Relaxed structures from a DFT study of the etch step (*Si)SiF3 → *SiF + SiF2(g) (SiF2 leaving; once the site has reacted with 2 F2) on Si(110), with one F on each top Si atom

They can include metastable forms, forms that only their symmetry keeps from distorting, and reference structures, such as a clean host or a free molecule. Many lattices were held, and may come from another functional. Learned potentials proposed many of the starting structures, and made any amorphous part.

A slab (16 F, 12 H and 60 Si atoms), relaxed in r2SCAN+rVV10 with the first 24 atoms held:
88
Lattice="11.531 0 0 0 10.8715 0 0 0 25" pbc="T T F"
H 0 0.874 6
H 3.844 0.874 6
H 7.687 0.874 6
H 1.922 3.203 6
H 5.766 3.203 6
H 9.609 3.203 6
H 0 6.309 6
H 3.844 6.309 6
H 7.687 6.309 6
H 1.922 8.639 6
H 5.766 8.639 6
H 9.609 8.639 6
Si 0 0 7.214
Si 3.844 0 7.214
Si 7.687 0 7.214
Si 1.922 4.077 7.214
Si 5.766 4.077 7.214
Si 9.609 4.077 7.214
Si 0 5.436 7.214
Si 3.844 5.436 7.214
Si 7.687 5.436 7.214
Si 1.922 9.513 7.214
Si 5.766 9.513 7.214
Si 9.609 9.513 7.214
Si -0.001 1.386 9.098
Si 3.841 1.363 9.125
Si 7.69 1.362 9.126
Si 1.928 2.731 9.127
Si 5.766 2.727 9.13
Si 9.603 2.732 9.127
Si 0.001 6.777 9.127
Si 3.849 6.788 9.144
Si 7.684 6.789 9.144
Si 1.911 8.136 9.126
Si 5.766 8.142 9.109
Si 9.621 8.137 9.125
Si 0.001 0.041 10.999
Si 1.94 4.112 11.033
Si 9.591 4.113 11.033
Si 1.875 9.504 11.033
Si 5.766 9.501 11.011
Si 9.658 9.504 11.032
Si 3.81 10.805 10.991
Si 7.722 10.805 10.993
Si 5.766 4.072 11.065
Si 0 5.447 11.068
Si 3.85 5.459 11.098
Si 7.682 5.459 11.099
Si 0.002 1.508 12.832
Si 5.767 2.426 12.758
Si 3.786 1.222 12.924
Si 7.748 1.222 12.927
Si 1.987 2.757 12.934
Si 9.545 2.755 12.931
Si 5.765 8.168 12.932
Si 0.001 6.799 12.999
Si 3.811 6.868 13.001
Si 7.718 6.868 13.002
Si 1.881 8.226 13.008
Si 9.651 8.22 13.001
F 5.776 4.99 14.293
Si 0.004 0.232 14.734
Si 5.764 3.458 14.771
Si 1.936 4.05 14.897
Si 9.584 4.051 14.892
Si 11.526 5.345 14.868
Si 5.774 9.472 14.864
Si 1.815 9.672 14.917
Si 9.732 9.662 14.906
Si 3.848 10.795 14.91
Si 7.702 10.792 14.914
Si 3.35 5.909 15.119
Si 8.166 5.906 15.121
F 4.508 3.246 15.693
F 7 3.224 15.712
F 2.39 7.031 15.73
F 9.121 7.03 15.735
F 11.523 1.17 16.034
F 5.777 8.457 16.113
F 3.923 0.827 16.233
F 7.645 0.812 16.245
F 1.905 3.098 16.18
F 9.614 3.102 16.177
F 4.454 5.827 16.25
F 7.072 5.81 16.26
F 11.524 6.141 16.262
F 10.029 9.129 16.386
F 1.531 9.15 16.404

A slab (16 F, 12 H and 60 Si atoms), relaxed in r2SCAN+rVV10 with the first 24 atoms held:
88
Lattice="11.531 0 0 0 10.8715 0 0 0 25" pbc="T T F"
H 0 0.874 6
H 3.844 0.874 6
H 7.687 0.874 6
H 1.922 3.203 6
H 5.766 3.203 6
H 9.609 3.203 6
H 0 6.309 6
H 3.844 6.309 6
H 7.687 6.309 6
H 1.922 8.639 6
H 5.766 8.639 6
H 9.609 8.639 6
Si 0 0 7.214
Si 3.844 0 7.214
Si 7.687 0 7.214
Si 1.922 4.077 7.214
Si 5.766 4.077 7.214
Si 9.609 4.077 7.214
Si 0 5.436 7.214
Si 3.844 5.436 7.214
Si 7.687 5.436 7.214
Si 1.922 9.513 7.214
Si 5.766 9.513 7.214
Si 9.609 9.513 7.214
Si 3.844 1.348 9.128
Si 7.694 1.349 9.136
Si 11.521 1.359 9.123
Si 1.924 2.708 9.126
Si 5.767 2.693 9.086
Si 9.603 2.721 9.126
Si 3.848 6.807 9.122
Si 7.688 6.795 9.141
Si 11.529 6.8 9.123
Si 1.919 8.156 9.128
Si 5.774 8.16 9.131
Si 9.605 8.162 9.14
Si 11.519 0.003 11.041
Si 1.947 4.09 11.025
Si 5.764 4.059 10.966
Si 9.601 4.098 11.03
Si 0.011 5.422 11.024
Si 3.859 5.445 11.031
Si 1.906 9.525 11.041
Si 3.849 10.843 11.038
Si 7.69 0.019 11.086
Si 7.67 5.432 11.066
Si 5.786 9.508 11.063
Si 9.597 9.497 11.086
Si 0.017 1.436 12.902
Si 1.977 2.75 12.948
Si 5.731 2.681 12.853
Si 9.62 2.762 12.947
Si 0.016 6.771 12.934
Si 3.825 6.835 12.928
Si 3.838 1.309 12.965
Si 7.694 1.386 13.032
Si 9.581 8.074 12.987
Si 1.897 8.174 12.956
Si 5.766 8.171 13.003
Si 7.623 6.709 13.055
F 5.548 3.855 13.967
Si 11.511 0.077 14.777
Si 9.666 9.511 14.844
Si 2.091 4.055 14.909
Si 9.838 4.078 14.879
Si 0.19 5.429 14.852
Si 5.779 9.542 14.94
Si 1.836 9.563 14.871
Si 3.806 10.807 14.889
Si 7.745 10.84 14.929
Si 3.678 5.784 15.022
Si 8.014 5.507 15.103
F 5.125 5.804 15.661
F 7.107 4.446 15.879
F 2.91 6.824 15.959
F 11.509 0.951 16.121
F 0.096 6.385 16.138
F 8.163 6.713 16.125
F 1.931 3.061 16.153
F 9.806 3.104 16.154
F 5.758 8.582 16.225
F 9.842 8.725 16.228
F 3.633 0.824 16.27
F 7.995 0.8 16.286
F 1.622 8.89 16.306
Si 5.493 2.168 16.512
F 4.547 3.41 16.878
F 5.763 1.545 17.951

A slab (14 F, 12 H and 59 Si atoms), relaxed in r2SCAN+rVV10 with the first 24 atoms held:
85
Lattice="11.531 0 0 0 10.8715 0 0 0 25" pbc="T T F"
H 0 0.874 6
H 3.844 0.874 6
H 7.687 0.874 6
H 1.922 3.203 6
H 5.766 3.203 6
H 9.609 3.203 6
H 0 6.31 6
H 3.844 6.31 6
H 7.687 6.31 6
H 1.922 8.639 6
H 5.766 8.639 6
H 9.609 8.639 6
Si 0 0 7.214
Si 3.844 0 7.214
Si 7.687 0 7.214
Si 1.922 4.077 7.214
Si 5.766 4.077 7.214
Si 9.609 4.077 7.214
Si 0 5.436 7.214
Si 3.844 5.436 7.214
Si 7.687 5.436 7.214
Si 1.922 9.513 7.214
Si 5.766 9.513 7.214
Si 9.609 9.513 7.214
Si 3.843 1.356 9.119
Si 7.697 1.356 9.131
Si 11.523 1.358 9.124
Si 1.92 2.715 9.13
Si 5.769 2.703 9.103
Si 9.61 2.727 9.128
Si 3.845 6.804 9.122
Si 7.69 6.793 9.14
Si 11.526 6.797 9.125
Si 1.914 8.149 9.127
Si 5.775 8.151 9.122
Si 9.606 8.162 9.144
Si 11.521 0 11.04
Si 1.936 4.095 11.036
Si 5.768 4.076 10.994
Si 9.611 4.106 11.033
Si 0.012 5.449 11.049
Si 3.851 5.446 11.035
Si 1.9 9.51 11.043
Si 5.788 9.502 11.041
Si 3.84 10.817 10.995
Si 7.692 0.009 11.062
Si 7.684 5.44 11.073
Si 9.601 9.494 11.095
Si 5.71 2.646 12.841
Si 3.823 1.274 12.902
Si 0.012 1.43 12.9
Si 1.976 2.733 12.944
Si 9.616 2.758 12.94
Si 3.836 6.838 12.926
Si 7.693 1.375 12.992
Si 0.027 6.802 12.974
Si 9.585 8.118 13.035
Si 1.921 8.208 12.999
Si 5.78 8.156 12.968
Si 7.647 6.717 13.061
F 5.48 3.648 14.092
Si 11.525 0.105 14.804
Si 7.688 -0.001 14.917
Si 2.089 4.037 14.906
Si 9.823 4.064 14.878
Si 0.18 5.406 14.864
Si 5.771 9.512 14.889
Si 1.88 9.628 14.92
Si 9.65 9.578 14.908
Si 3.866 10.87 14.884
Si 3.648 5.777 15.009
Si 8.012 5.5 15.107
F 7.083 4.442 15.832
F 5.033 5.686 15.761
F 2.867 6.858 15.891
F 0.013 1.021 16.123
F 3.958 1.023 16.118
F 9.787 3.083 16.146
F 8.18 6.701 16.133
F 7.651 0.962 16.2
F 2.033 3.08 16.188
F 0.089 6.343 16.166
F 5.748 8.537 16.166
F 9.805 8.775 16.285
F 1.661 8.949 16.352

A slab (14 F, 12 H and 59 Si atoms), relaxed in r2SCAN+rVV10 with the first 24 atoms held:
85
Lattice="11.531 0 0 0 10.8715 0 0 0 25" pbc="T T F"
H 0 0.874 6
H 3.844 0.874 6
H 7.687 0.874 6
H 1.922 3.203 6
H 5.766 3.203 6
H 9.609 3.203 6
H 0 6.31 6
H 3.844 6.31 6
H 7.687 6.31 6
H 1.922 8.639 6
H 5.766 8.639 6
H 9.609 8.639 6
Si 0 0 7.214
Si 3.844 0 7.214
Si 7.687 0 7.214
Si 1.922 4.077 7.214
Si 5.766 4.077 7.214
Si 9.609 4.077 7.214
Si 0 5.436 7.214
Si 3.844 5.436 7.214
Si 7.687 5.436 7.214
Si 1.922 9.513 7.214
Si 5.766 9.513 7.214
Si 9.609 9.513 7.214
Si 3.843 1.357 9.118
Si 7.697 1.356 9.131
Si 11.523 1.358 9.124
Si 1.92 2.715 9.129
Si 5.769 2.704 9.104
Si 9.61 2.726 9.128
Si 3.845 6.805 9.122
Si 7.691 6.793 9.141
Si 11.527 6.797 9.125
Si 1.914 8.15 9.126
Si 5.776 8.151 9.121
Si 9.606 8.161 9.143
Si 11.52 -0.001 11.04
Si 1.936 4.095 11.034
Si 5.768 4.079 10.995
Si 9.612 4.107 11.032
Si 3.85 5.447 11.034
Si 0.013 5.451 11.049
Si 1.899 9.51 11.042
Si 5.788 9.502 11.04
Si 3.84 10.816 10.992
Si 7.692 0.01 11.063
Si 7.685 5.442 11.075
Si 9.6 9.493 11.093
Si 5.708 2.646 12.839
Si 3.821 1.274 12.896
Si 0.009 1.428 12.901
Si 1.974 2.732 12.942
Si 9.616 2.76 12.94
Si 3.834 6.841 12.926
Si 7.692 1.378 12.992
Si 0.027 6.802 12.976
Si 9.584 8.117 13.034
Si 1.919 8.21 12.999
Si 5.779 8.157 12.968
Si 7.646 6.717 13.065
F 5.469 3.645 14.091
Si 11.519 0.105 14.807
Si 3.862 0.001 14.879
Si 7.684 0 14.916
Si 2.099 4.037 14.903
Si 9.829 4.066 14.878
Si 0.189 5.406 14.867
Si 5.767 9.514 14.887
Si 1.877 9.631 14.919
Si 9.645 9.576 14.906
Si 3.659 5.776 15.008
Si 8.01 5.493 15.108
F 5.054 5.686 15.742
F 7.088 4.417 15.818
F 2.888 6.85 15.906
F 0.009 1.025 16.123
F 3.953 1.026 16.112
F 9.783 3.083 16.144
F 8.161 6.684 16.146
F 7.646 0.959 16.201
F 2.042 3.083 16.187
F 0.099 6.34 16.17
F 5.74 8.538 16.164
F 9.793 8.761 16.276
F 1.672 8.944 16.349

A slab (14 F, 12 H and 59 Si atoms), relaxed in r2SCAN+rVV10 with the first 24 atoms held:
85
Lattice="11.531 0 0 0 10.8715 0 0 0 25" pbc="T T F"
H 0 0.874 6
H 3.844 0.874 6
H 7.687 0.874 6
H 1.922 3.203 6
H 5.766 3.203 6
H 9.609 3.203 6
H 0 6.309 6
H 3.844 6.309 6
H 7.687 6.309 6
H 1.922 8.639 6
H 5.766 8.639 6
H 9.609 8.639 6
Si 0 0 7.214
Si 3.844 0 7.214
Si 7.687 0 7.214
Si 1.922 4.077 7.214
Si 5.766 4.077 7.214
Si 9.609 4.077 7.214
Si 0 5.436 7.214
Si 3.844 5.436 7.214
Si 7.687 5.436 7.214
Si 1.922 9.513 7.214
Si 5.766 9.513 7.214
Si 9.609 9.513 7.214
Si 3.843 1.355 9.117
Si 7.697 1.355 9.131
Si 11.523 1.357 9.125
Si 1.92 2.715 9.129
Si 5.768 2.702 9.099
Si 9.61 2.726 9.127
Si 3.845 6.804 9.123
Si 7.69 6.793 9.139
Si 11.526 6.798 9.124
Si 1.914 8.15 9.127
Si 5.775 8.151 9.121
Si 9.606 8.163 9.143
Si 11.521 -0.001 11.044
Si 1.936 4.094 11.035
Si 5.767 4.076 10.986
Si 9.612 4.106 11.032
Si 0.012 5.448 11.046
Si 3.851 5.446 11.036
Si 1.901 9.511 11.042
Si 5.787 9.5 11.042
Si 3.842 10.817 10.994
Si 7.691 0.011 11.065
Si 7.683 5.439 11.071
Si 9.6 9.495 11.094
Si 5.707 2.648 12.833
Si 3.822 1.274 12.899
Si 0.01 1.431 12.907
Si 1.976 2.735 12.946
Si 9.615 2.76 12.942
Si 3.836 6.834 12.933
Si 7.69 1.379 12.997
Si 0.027 6.804 12.968
Si 9.581 8.111 13.03
Si 1.922 8.206 12.995
Si 5.778 8.156 12.972
Si 7.643 6.711 13.062
F 5.468 3.66 14.075
Si 11.522 0.099 14.809
Si 2.096 4.039 14.908
Si 9.837 4.07 14.877
Si 0.192 5.416 14.859
Si 5.77 9.516 14.893
Si 1.877 9.624 14.916
Si 9.647 9.57 14.901
Si 3.862 10.869 14.878
Si 7.689 10.87 14.918
Si 3.665 5.772 15.02
Si 8.006 5.483 15.105
F 7.093 4.39 15.802
F 5.062 5.677 15.753
F 2.9 6.85 15.918
F 0.007 0.998 16.138
F 3.95 1.027 16.108
F 9.818 3.083 16.142
F 8.133 6.677 16.144
F 7.662 0.953 16.208
F 2.021 3.08 16.187
F 0.102 6.357 16.158
F 5.744 8.546 16.173
F 9.79 8.758 16.275
F 1.662 8.934 16.344
